CsAuHgO2 (Cmme)

CsAuHgO2 was modelled from CsAuHgS2 (Cmme; itself a constructed crystal) by replacing S by O.

We optimised the atoms and lattice with plane-wave r2SCAN in VASP, keeping the symmetry. We then ran G0W0@HSE06 (VASP) on the result. For comparison we relaxed it with PBEsol (VASP).

Computing times, on virtual CPUs of a shared Intel Xeon server
Method | k-points | One run
r2SCAN (VASP) | 4×4×4 | 3.6 min on 2 CPUs
PBEsol (VASP) | 4×4×4 | 3.2 min on 1 CPU
mBJ (VASP) | 4×4×4 | 2.9 min on 2 CPUs
MGGAC (VASP) | 4×4×4 | 2.7 min on 2 CPUs
DD-RSH-CAM (VASP) | 3×3×2 | 2.8 min on 16 CPUs
HSE06 (VASP) | 3×3×2 | 1.7 min on 16 CPUs
G0W0@HSE06 (VASP) | 2×2×2 | 23 min on 16 CPUs
evGW@r2SCAN (VASP) | 2×2×2 | 20 min on 16 CPUs
One run is the wall time to compute the 10-atom cell from scratch, at fixed geometry with those k-points, plus any analysis of its bands, orbitals and charges, which differs between methods. One run of DD-RSH-CAM (VASP) leaves out the run for its permittivity.

The cell's proportions changed by 27% as it relaxed. A machine-learned potential finds that this structure, once disturbed, distorts and gains at least 59 meV per atom. The G0W0@HSE06 gap is rough, as its basis and k-mesh aren't fully converged. Spin-orbit coupling is left out of the properties listed below, though the crystal holds Hg.

The crystal is orthorhombic (Cmme). Its primitive cell in extended XYZ format, in Å:
10
Lattice="3.375 -6.5827 0 3.375 6.5827 0 0 0 5.0577" pbc="T T T"
O 3.375 -5.274 4.09
O 3.375 5.274 0.968
O 3.375 -1.309 4.09
O 3.375 1.309 0.968
Cs 3.375 -3.291 1.273
Cs 3.375 3.291 3.785
Au 0 0 2.529
Au 3.375 0 2.529
Hg 1.688 0 0
Hg 5.063 0 0

At 0 K, r2SCAN finds a vibration that is very soft or unstable.

Property | Method and value
Band gap (eV) | r2SCAN gives 1.31, G0W0@HSE06 gives 2.59, PBEsol gives 1.03
Formation energy (eV/atom) | r2SCAN gives −0.654, PBEsol gives −0.606
Volume per atom (Å³) | r2SCAN gives 22.47, PBEsol gives 21.71
Harmonic-mean electron mass (m_e) | r2SCAN gives 1.285, PBEsol gives 1.350

In r2SCAN the gap is nearly direct; the valence edge is mainly O p and Au d; the conduction edge is mainly O p and Hg s. evGW@r2SCAN tends to overestimate gaps. The self-consistent evGW@r2SCAN in the program VASP gives a band gap of 2.63 eV.